Relaxed structures: R-3m Y2C(0001) on Pnnm Zr2Se(010)

4 cells of Y2C(0001) on 1 of Zr2Se(010), with [1-210] along [001]; the film is strained by +1.2% and +0.2% in the plane and −0.2% along its normal. The learned potential PET-MAD placed the film on the substrate, for up to three pairs of terminations. DFT then relaxed up to 6 Å on each side of the interface, with the rest of the substrate held and the rest of the film rigid, and the same atoms of each slab alone.

The interface (8 C, 12 Se, 16 Y and 24 Zr atoms), relaxed in r2SCAN+rVV10:
60
Lattice="3.618 0 0 0 12.6612 0 0 0 40.32" pbc="T T F"
Se 1.809 5.531 7.411
Zr 1.809 10.104 7.585
Zr 0.001 7.472 8.129
Zr 1.809 1.311 8.489
Se 3.617 11.883 8.655
Zr 3.617 3.945 8.77
Se 1.809 8.696 9.746
Zr 1.81 5.966 10.315
Se 1.809 3.145 10.682
Zr 0 1.115 10.832
Zr 1.809 11.163 10.82
Zr 3.617 8.203 11.719
Zr 0 4.44 12.413
Zr 1.809 1.552 13.251
Se 1.809 9.546 13.305
Zr 0 11.602 13.312
Zr 1.809 6.744 13.787
Se 1.809 4.016 14.434
Se 0 1 15.317
Zr 0 8.87 15.261
Zr 1.809 11.673 15.943
Zr 0 5.343 16.048
Zr 1.809 2.54 16.73
Se 1.809 7.331 16.674
Se 0 10.34 17.548
Zr 0 0.419 18.215
Se 0 3.3 18.607
Zr 1.809 5.334 18.686
Zr 0 7.883 18.761
Zr 1.809 10.657 19.599
Zr 1.809 2.059 20.288
Zr 0 4.981 21.083
Zr 1.809 7.447 21.219
Zr 0 12.364 21.33
Se 0 9.573 21.528
Se 0 2.52 22.269
Y 0.001 6.878 24.149
Y 1.81 10.193 24.051
Y 1.81 3.805 24.209
Y 0.002 0.624 24.362
C 1.81 8.016 25.401
C 0.001 11.138 25.53
C 1.81 1.665 25.635
C 0.001 4.844 25.566
Y 0.001 9.046 26.755
Y 0.002 2.754 26.925
Y 1.81 5.926 26.859
Y 1.811 12.163 26.91
Y 1.812 1.648 30.22
Y 0.003 4.813 30.22
Y 1.812 7.978 30.22
Y 0.003 11.143 30.22
C 3.617 2.704 31.603
C 1.808 5.869 31.603
C 3.617 9.034 31.603
C 1.808 12.2 31.603
Y 0.001 0.593 32.882
Y 1.81 3.758 32.882
Y 0.001 6.923 32.882
Y 1.81 10.089 32.882

The strained slab of R-3m Y2C(0001) alone (8 C and 16 Y atoms), relaxed in r2SCAN+rVV10:
24
Lattice="3.618 0 0 0 12.6612 0 0 0 22.4" pbc="T T F"
Y 0.006 0.61 6.927
Y 1.815 3.775 6.927
Y 0.006 6.94 6.927
Y 1.815 10.106 6.926
C 1.815 1.67 8.125
C 0.006 4.835 8.125
C 1.815 8.001 8.125
C 0.006 11.166 8.125
Y 0.006 2.72 9.583
Y 1.815 5.886 9.583
Y 0.006 9.051 9.583
Y 1.815 12.216 9.583
Y 1.821 1.645 12.882
Y 0.012 4.81 12.882
Y 1.821 7.976 12.882
Y 0.012 11.141 12.882
C 0.009 2.701 14.266
C 1.817 5.867 14.266
C 0.009 9.032 14.266
C 1.817 12.197 14.266
Y 0.011 0.591 15.545
Y 1.82 3.756 15.545
Y 0.011 6.921 15.545
Y 1.82 10.086 15.545

The interface (8 C, 12 Se, 16 Y and 24 Zr atoms), relaxed in r2SCAN+rVV10:
60
Lattice="3.618 0 0 0 12.6612 0 0 0 40.32" pbc="T T F"
Se 3.613 10.351 7.189
Zr 0.002 0.288 7.995
Se 0.002 3.145 8.212
Zr 1.805 5.255 8.31
Zr 3.616 7.887 8.364
Zr 1.807 10.755 9.218
Zr 1.812 1.885 9.908
Zr 0 4.743 10.715
Zr 1.811 7.349 10.764
Se 0 9.406 10.82
Zr 3.615 12.242 11.305
Se 0.002 2.306 11.947
Zr 1.809 10.121 12.747
Se 1.809 5.33 12.803
Zr 0 7.318 13.429
Zr 1.809 0.988 13.534
Zr 0 3.791 14.217
Se 0 11.661 14.16
Se 1.809 8.645 15.043
Zr 1.809 5.917 15.69
Zr 0 1.059 16.165
Se 1.809 3.115 16.173
Zr 1.809 11.109 16.226
Zr 3.616 8.226 17.111
Zr 3.616 4.451 17.781
Zr 1.808 1.469 18.594
Zr 3.617 11.521 18.683
Se 1.807 9.512 18.83
Zr 1.806 6.732 19.249
Se 1.806 3.973 19.742
Se 3.616 0.776 20.656
Zr 3.615 8.848 20.829
Zr 1.808 11.484 21.256
Zr 3.615 5.192 21.368
Zr 1.807 2.358 21.793
Se 1.803 7.208 22.204
Y 3.606 0.407 24.289
Y 1.793 9.857 24.259
Y 3.606 6.681 24.477
Y 1.794 3.558 24.574
C 3.601 8.799 25.636
C 1.795 11.931 25.696
C 3.604 2.471 25.908
C 1.796 5.644 25.854
Y 1.795 7.804 27.047
Y 3.603 10.918 26.967
Y 1.795 1.361 27.098
Y 3.604 4.589 27.194
Y 3.595 2.469 30.469
Y 1.786 5.634 30.469
Y 3.595 8.799 30.469
Y 1.786 11.964 30.469
C 1.783 1.413 31.853
C 3.592 4.578 31.853
C 1.783 7.743 31.853
C 3.592 10.908 31.853
Y 3.594 0.358 33.131
Y 1.785 3.523 33.131
Y 3.594 6.689 33.131
Y 1.785 9.854 33.131

The interface (8 C, 12 Se, 16 Y and 24 Zr atoms), relaxed in r2SCAN+rVV10:
60
Lattice="3.618 0 0 0 12.6612 0 0 0 40.96" pbc="T T F"
Se 1.807 5.292 6.79
Zr 3.617 7.106 7.664
Zr 3.616 3.936 8.271
Se 1.806 8.765 8.812
Zr 1.809 5.954 9.695
Zr 3.613 0.988 10.085
Se 1.806 3.081 10.108
Zr 1.807 11.121 10.192
Zr 3.617 8.243 10.916
Zr 3.615 4.454 11.731
Zr 1.81 1.55 12.553
Se 1.81 9.558 12.591
Zr 0.002 11.625 12.57
Zr 1.809 6.744 13.074
Se 1.809 4.016 13.721
Zr 0 8.87 14.548
Se 0 1 14.604
Zr 1.809 11.673 15.23
Zr 0 5.343 15.335
Zr 1.809 2.54 16.018
Se 1.809 7.331 15.961
Se 0 10.347 16.844
Zr 0 0.413 17.491
Se 0 3.286 17.912
Zr 1.809 5.327 17.997
Zr 0 7.868 18.082
Zr 1.809 10.733 18.827
Zr 1.81 2.019 19.57
Zr 0.001 4.916 20.381
Se 0.001 9.405 20.417
Zr 0.001 12.302 20.796
Zr 1.81 7.367 20.88
Se 0.001 2.577 21.648
Zr 1.81 10.145 22.314
Zr 1.811 0.93 22.737
Se 0.002 11.699 23.611
Y 1.813 6.307 25.17
Y 0.004 2.958 25.303
Y 0.004 9.46 25.417
Y 1.813 12.574 25.659
C 1.813 4.19 26.485
C 0.004 7.26 26.518
C 0.004 1.061 26.916
C 1.813 10.438 26.869
Y 0.004 5.203 27.86
Y 1.813 8.301 28.005
Y 1.813 2.119 28.124
Y 0.004 11.51 28.197
Y 0.007 0.969 31.405
Y 1.816 4.135 31.405
Y 0.007 7.3 31.405
Y 1.816 10.465 31.405
C 1.812 2.025 32.789
C 0.003 5.191 32.789
C 1.812 8.356 32.789
C 0.003 11.521 32.789
Y 0.005 3.08 34.068
Y 1.814 6.245 34.068
Y 0.005 9.41 34.068
Y 1.814 12.576 34.068

The slab of Pnnm Zr2Se(010) alone (12 Se and 24 Zr atoms), relaxed in r2SCAN+rVV10:
36
Lattice="3.618 0 0 0 12.6612 0 0 0 30.24" pbc="T T F"
Se 1.807 5.292 6.619
Zr 3.617 7.106 7.493
Zr 3.616 3.936 8.101
Se 1.806 8.765 8.642
Zr 1.809 5.954 9.524
Zr 3.613 0.988 9.915
Se 1.806 3.081 9.938
Zr 1.807 11.121 10.021
Zr 3.617 8.243 10.746
Zr 3.615 4.454 11.56
Zr 1.81 1.55 12.383
Se 1.81 9.558 12.421
Zr 0.002 11.625 12.4
Zr 1.809 6.744 12.903
Se 1.809 4.016 13.551
Se 0 1 14.434
Zr 0 8.87 14.377
Zr 1.809 11.673 15.06
Zr 0 5.343 15.165
Zr 1.809 2.54 15.847
Se 1.809 7.331 15.791
Se 0 10.347 16.673
Zr 0 0.413 17.321
Se 0 3.223 17.785
Zr 1.809 5.278 17.814
Zr 0 7.881 17.868
Zr 1.809 10.774 18.66
Zr 1.809 1.938 19.472
Zr 0 4.811 20.175
Se 0 9.44 20.245
Zr 1.809 7.36 20.394
Zr 0 12.29 20.726
Se 0 2.459 21.578
Zr 1.809 10.21 22.119
Zr 1.809 0.794 22.77
Se 0 11.598 23.584
